Relaxed crystal structures

Sr8Ni (P-6m2), relaxed in r2SCAN:
{"group": "P-6m2", "cell": {"a": 8.67, "c": 13.864}, "sites": [["Ni", "2g", 0, 0, 0.0935], ["Sr", "3j", 0.1705, 0.8295, 0], ["Sr", "1e", "2/3", "1/3", 0], ["Sr", "6n", 0.8419, 0.1581, 0.2393], ["Sr", "2h", "1/3", "2/3", 0.2531], ["Sr", "3k", 0.1653, 0.8347, 0.5], ["Sr", "1f", "2/3", "1/3", 0.5]]}

Ba8Ni (P-6m2), relaxed in r2SCAN:
{"group": "P-6m2", "cell": {"a": 9.203, "c": 14.37}, "sites": [["Ni", "2g", 0, 0, 0.0869], ["Ba", "3j", 0.1687, 0.8313, 0], ["Ba", "1e", "2/3", "1/3", 0], ["Ba", "6n", 0.8428, 0.1572, 0.2412], ["Ba", "2h", "1/3", "2/3", 0.2596], ["Ba", "3k", 0.1653, 0.8347, 0.5], ["Ba", "1f", "2/3", "1/3", 0.5]]}

Ca8Ni (P-6m2), relaxed in r2SCAN:
{"group": "P-6m2", "cell": {"a": 7.931, "c": 12.828}, "sites": [["Ni", "2g", 0, 0, 0.1003], ["Ca", "3j", 0.1734, 0.8266, 0], ["Ca", "1e", "2/3", "1/3", 0], ["Ca", "6n", 0.839, 0.161, 0.2426], ["Ca", "2h", "1/3", "2/3", 0.2535], ["Ca", "3k", 0.1666, 0.8334, 0.5], ["Ca", "1f", "2/3", "1/3", 0.5]]}

Sr7Ca9Ni2 (P-6m2), relaxed in r2SCAN:
{"group": "P-6m2", "cell": {"a": 8.277, "c": 13.229}, "sites": [["Ni", "2g", 0, 0, 0.0961], ["Ca", "3j", 0.1694, 0.8306, 0], ["Sr", "1e", "2/3", "1/3", 0], ["Ca", "6n", 0.8442, 0.1558, 0.2358], ["Sr", "2h", "1/3", "2/3", 0.2433], ["Sr", "3k", 0.1648, 0.8352, 0.5], ["Sr", "1f", "2/3", "1/3", 0.5]]}

Ca2Ni3 (P-3m1), relaxed in r2SCAN:
{"group": "P-3m1", "cell": {"a": 3.994, "c": 8.039}, "sites": [["Ni", "1a", 0, 0, 0], ["Ni", "2d", "1/3", "2/3", 0.9535], ["Ca", "2d", "1/3", "2/3", 0.2817]]}

Sr9Ca9Ni2 (R3m), relaxed in r2SCAN:
{"group": "R3m", "cell": {"a": 12.446, "c": 20.083}, "sites": [["Ni", "3a", 0, 0, 0.0636], ["Ni", "3a", 0, 0, 0.9381], ["Ca", "9b", 0.1134, 0.8866, -0.002], ["Ca", "9b", 0.8981, 0.1019, 0.1587], ["Ca", "9b", 0.8975, 0.1025, 0.8452], ["Sr", "9b", 0.444, 0.556, 0.0011], ["Sr", "9b", 0.7801, 0.2199, 0.0073], ["Sr", "9b", 0.2195, 0.7805, 0.1678]]}

Sr3Ca5Ni (P3m1), relaxed in r2SCAN:
{"group": "P3m1", "cell": {"a": 8.244, "c": 13.154}, "sites": [["Ni", "1a", 0, 0, 0.0968], ["Ni", "1a", 0, 0, 0.9038], ["Ca", "3d", 0.1702, 0.8298, 0.0017], ["Sr", "1c", "2/3", "1/3", -0.0023], ["Ca", "3d", 0.8435, 0.1565, 0.2357], ["Ca", "3d", 0.8448, 0.1552, 0.7632], ["Ca", "1b", "1/3", "2/3", 0.2413], ["Sr", "1b", "1/3", "2/3", 0.7559], ["Sr", "3d", 0.1659, 0.8341, 0.4958], ["Sr", "1c", "2/3", "1/3", 0.5025]]}

Sr3Ca5Ni (P3m1), no spin, relaxed in r2SCAN:
{"group": "P3m1", "cell": {"a": 8.234, "c": 13.154}, "sites": [["Ni", "1a", 0, 0, 0.0968], ["Ni", "1a", 0, 0, 0.9058], ["Ca", "3d", 0.171, 0.829, 0.0028], ["Sr", "1c", "2/3", "1/3", -0.001], ["Ca", "3d", 0.8431, 0.1569, 0.2366], ["Ca", "3d", 0.8443, 0.1557, 0.7645], ["Ca", "1b", "1/3", "2/3", 0.2432], ["Sr", "1b", "1/3", "2/3", 0.7559], ["Sr", "3d", 0.1656, 0.8344, 0.4966], ["Sr", "1c", "2/3", "1/3", 0.5037]]}

Sr3Ca5Ni (P3m1), relaxed in PBE:
{"group": "P3m1", "cell": {"a": 8.179, "c": 13.108}, "sites": [["Ni", "1a", 0, 0, 0.0975], ["Ni", "1a", 0, 0, 0.8994], ["Ca", "3d", 0.1715, 0.8285, -0.0002], ["Sr", "1c", "2/3", "1/3", -0.0036], ["Ca", "3d", 0.8422, 0.1578, 0.2353], ["Ca", "3d", 0.8433, 0.1567, 0.7599], ["Ca", "1b", "1/3", "2/3", 0.241], ["Sr", "1b", "1/3", "2/3", 0.7525], ["Sr", "3d", 0.1659, 0.8341, 0.4939], ["Sr", "1c", "2/3", "1/3", 0.5]]}
